Relaxed crystal structures

Mg2MnFe3 (P63/mmc), relaxed in r2SCAN:
{"group": "P6_3/mmc", "cell": {"a": 4.981, "c": 8.238}, "sites": [["Mg", "4f", "1/3", "2/3", 0.0645], ["Mn", "2a", 0, 0, 0], ["Fe", "6h", 0.8288, 0.6576, 0.25]]}
